Relaxed point defects in Cd3Zn2TeSe4 (Imm2)

Each is one defect in a periodic cell, named by the atoms that it adds and removes. Nearby atoms may have rearranged, and its site needn't be the most stable one. Unless it was free, the lattice is the bulk crystal's, which may come from another functional.

One interstitial Ag atom (AgCd24Se32Te8Zn16), relaxed in r2SCAN with the lattice free:
81
Lattice="-8.4879 0 -5.9911 -8.4879 0 5.9911 0 21.6514 17.9733" pbc="T T T"
Se -8.488 2.432 -1.166
Zn -8.488 4.507 0.202
Se -10.612 4.53 1.545
Se -6.364 4.53 1.545
Cd -14.864 2.463 3.168
Cd -10.603 2.462 3.204
Cd -6.373 2.462 3.204
Cd -2.112 2.463 3.168
Zn -10.617 6.403 3.179
Zn -6.359 6.403 3.179
Se -12.739 6.283 4.524
Se -8.488 6.28 4.518
Se -4.237 6.283 4.524
Se -12.752 2.396 4.767
Se -8.488 2.363 4.799
Se -4.224 2.396 4.767
Te -8.488 10.784 4.793
Zn -12.745 4.43 6.172
Zn -8.488 4.423 6.154
Zn -4.231 4.43 6.172
Cd -8.488 8.346 6.188
Cd -12.738 8.357 6.186
Cd -4.239 8.357 6.186
Cd -8.488 13.218 6.188
Se -10.608 4.528 7.505
Se -6.368 4.528 7.505
Se -14.855 8.427 7.778
Se -10.613 8.424 7.77
Se -6.363 8.424 7.77
Se -2.121 8.427 7.778
Se -10.609 13.17 7.778
Se -6.367 13.17 7.778
Cd -14.852 10.802 8.984
Cd -10.612 10.795 8.984
Cd -6.364 10.795 8.984
Cd -2.124 10.802 8.984
Zn -10.612 6.397 9.155
Zn -6.364 6.397 9.155
Zn -10.617 15.194 9.17
Zn -6.359 15.194 9.17
Se -8.488 6.315 10.503
Se -12.739 15.314 10.516
Se -8.488 15.317 10.509
Se -4.237 15.314 10.516
Te -12.732 10.798 10.788
Te -8.488 10.813 10.784
Te -4.244 10.798 10.788
Se -8.488 19.234 10.79
Cd -8.488 21.624 11.974
Zn -8.488 17.174 12.145
Cd -8.488 8.379 12.179
Cd -12.738 13.24 12.177
Cd -4.239 13.24 12.177
Cd -8.488 13.251 12.179
Zn -12.745 17.167 12.163
Zn -4.231 17.167 12.163
Se -14.852 17.067 13.527
Se -10.608 17.069 13.496
Se -6.368 17.069 13.496
Se -2.124 17.067 13.527
Te -10.748 21.624 13.684
Te -6.228 21.624 13.684
Se -10.613 13.173 13.761
Se -6.363 13.173 13.761
Zn -10.612 15.2 15.147
Zn -6.364 15.2 15.147
Cd -10.6 19.134 15.15
Cd -6.376 19.134 15.15
Cd -14.861 19.135 15.186
Cd -2.115 19.135 15.186
Ag -8.488 21.624 15.356
Se -8.488 15.281 16.494
Se -12.712 19.201 16.749
Se -4.264 19.201 16.749
Se -8.488 19.165 16.807
Cd -12.559 21.624 17.79
Cd -4.417 21.624 17.79
Cd -8.488 21.624 18.147
Zn -8.488 17.09 18.176
Te -10.665 21.624 19.846
Te -6.311 21.624 19.846
